Relaxed surfaces of Co4As2GaGe (Pm)

Miller indices refer to the conventional cell with roughly a = 5.3 Å, b = 3.2 Å, c = 6.0 Å, beta = 89.8°. A slab's termination, or an adsorbate's site, needn't be the most stable one. Unless it was free, the lattice is the bulk crystal's, which may come from another functional.

A (011) slab (12 As, 24 Co, 6 Ga and 6 Ge atoms), relaxed in RPBE with the first 28 atoms held:
48
Lattice="6.91 0 0 -0.001 10.7735 0 0 0 21.8064" pbc="T T F"
As 3.861 0.945 5.812
As 0.406 1.687 5.757
As 3.861 6.331 5.812
As 0.406 7.074 5.757
Co 1.807 0.023 6.662
Co 5.307 2.614 6.666
Co 1.806 5.41 6.662
Co 5.306 8 6.666
Co 5.896 0.106 6.888
Co 2.389 2.512 6.903
Co 5.896 5.492 6.888
Co 2.388 7.899 6.903
Ge 0.409 3.731 7.598
Ga 3.849 4.292 7.617
Ge 0.409 9.118 7.598
Ga 3.849 9.679 7.617
As 2.23 0.973 8.706
As 5.659 1.629 8.691
As 2.23 6.36 8.706
As 5.658 7.016 8.691
Co 0.203 0.003 9.498
Co 3.691 2.62 9.517
Co 0.202 5.39 9.498
Co 3.691 8.007 9.517
Co 4.223 0.046 9.811
Co 0.702 2.594 9.775
Co 4.222 5.433 9.811
Co 0.702 7.981 9.775
Ge 5.665 3.766 10.541
Ge 5.665 9.152 10.541
Ga 2.203 4.258 10.568
Ga 2.203 9.645 10.568
As 0.578 1.027 11.728
As 4.01 1.605 11.675
As 0.578 6.413 11.728
As 4.009 6.992 11.675
Co 2.064 2.677 12.434
Co 5.446 5.327 12.36
Co 2.063 8.063 12.434
Co 5.446 10.714 12.36
Co 2.604 0.019 12.618
Co 5.99 2.633 12.561
Co 2.604 5.406 12.618
Co 5.989 8.02 12.561
Ge 4.026 3.714 13.336
Ga 0.566 4.311 13.319
Ge 4.025 9.101 13.336
Ga 0.566 9.697 13.319

A (011) slab with H added as an adsorbate (12 As, 24 Co, 6 Ga, 6 Ge and 1 H atoms), relaxed in RPBE with the first 28 atoms held:
49
Lattice="6.91 0 0 -0.001 10.7735 0 0 0 21.8064" pbc="T T F"
Ge 3.986 3.71 5.935
Ge 3.986 9.097 5.935
Ga 0.535 4.311 5.956
Ga 0.534 9.698 5.956
Co 2.572 0.024 6.65
Co 2.572 5.411 6.65
Co 5.955 2.618 6.684
Co 5.955 8.005 6.684
Co 2.031 2.672 6.847
Co 2.03 8.059 6.847
Co 5.41 5.329 6.902
Co 5.409 10.716 6.902
As 0.545 1.025 7.568
As 3.978 1.601 7.621
As 0.544 6.411 7.568
As 3.978 6.988 7.621
Ge 5.671 3.754 8.691
Ga 2.206 4.269 8.697
Ge 5.671 9.141 8.691
Ga 2.206 9.656 8.697
Co 4.223 0.046 9.495
Co 0.702 2.594 9.531
Co 4.222 5.433 9.495
Co 0.702 7.981 9.531
Co 0.203 0.003 9.809
Co 3.691 2.62 9.79
Co 0.202 5.39 9.809
Co 3.691 8.007 9.79
As 2.229 0.985 10.549
As 2.22 6.391 10.54
As 5.657 1.624 10.585
As 5.651 6.978 10.591
Ge 0.422 3.727 11.663
Ga 3.778 4.291 11.653
Ge 0.348 9.124 11.703
Ga 3.835 9.674 11.689
Co 5.864 0.142 12.394
Co 2.355 2.504 12.38
Co 2.33 7.921 12.352
Co 5.834 5.398 12.49
Co 1.79 0.017 12.591
Co 1.777 5.425 12.584
Co 5.261 7.951 12.604
Co 5.308 2.659 12.66
H 5.412 4.122 13.437
As 3.838 0.956 13.463
As 0.405 1.667 13.525
As 3.766 6.367 13.489
As 0.357 7.054 13.509

A (011) slab with H added as an adsorbate (12 As, 24 Co, 6 Ga, 6 Ge and 1 H atoms), relaxed in RPBE with the first 28 atoms held:
49
Lattice="6.91 0 0 -0.001 10.7735 0 0 0 21.8064" pbc="T T F"
As 3.861 0.945 5.812
As 0.406 1.687 5.757
As 3.861 6.331 5.812
As 0.406 7.074 5.757
Co 1.807 0.023 6.662
Co 5.307 2.614 6.666
Co 1.806 5.41 6.662
Co 5.306 8 6.666
Co 5.896 0.106 6.888
Co 2.389 2.512 6.903
Co 5.896 5.492 6.888
Co 2.388 7.899 6.903
Ge 0.409 3.731 7.598
Ga 3.849 4.292 7.617
Ge 0.409 9.118 7.598
Ga 3.849 9.679 7.617
As 2.23 0.973 8.706
As 5.659 1.629 8.691
As 2.23 6.36 8.706
As 5.658 7.016 8.691
Co 0.203 0.003 9.498
Co 3.691 2.62 9.517
Co 0.202 5.39 9.498
Co 3.691 8.007 9.517
Co 4.223 0.046 9.811
Co 0.702 2.594 9.775
Co 4.222 5.433 9.811
Co 0.702 7.981 9.775
Ge 5.666 3.765 10.544
Ge 5.663 9.16 10.541
Ga 2.203 4.269 10.585
Ga 2.208 9.631 10.597
As 4.016 6.99 11.644
As 0.581 1.031 11.736
As 4.003 1.612 11.682
As 0.55 6.412 11.676
Co 2.056 2.701 12.438
Co 5.443 5.332 12.365
Co 5.452 10.724 12.362
Co 2.609 0.016 12.631
Co 5.982 2.641 12.568
Co 2.084 7.987 12.572
Co 5.981 8.016 12.553
Co 2.579 5.455 12.711
Ge 4.015 3.73 13.349
Ga 0.55 4.321 13.343
Ge 4.045 9.117 13.339
Ga 0.569 9.684 13.325
H 2.262 6.785 13.679
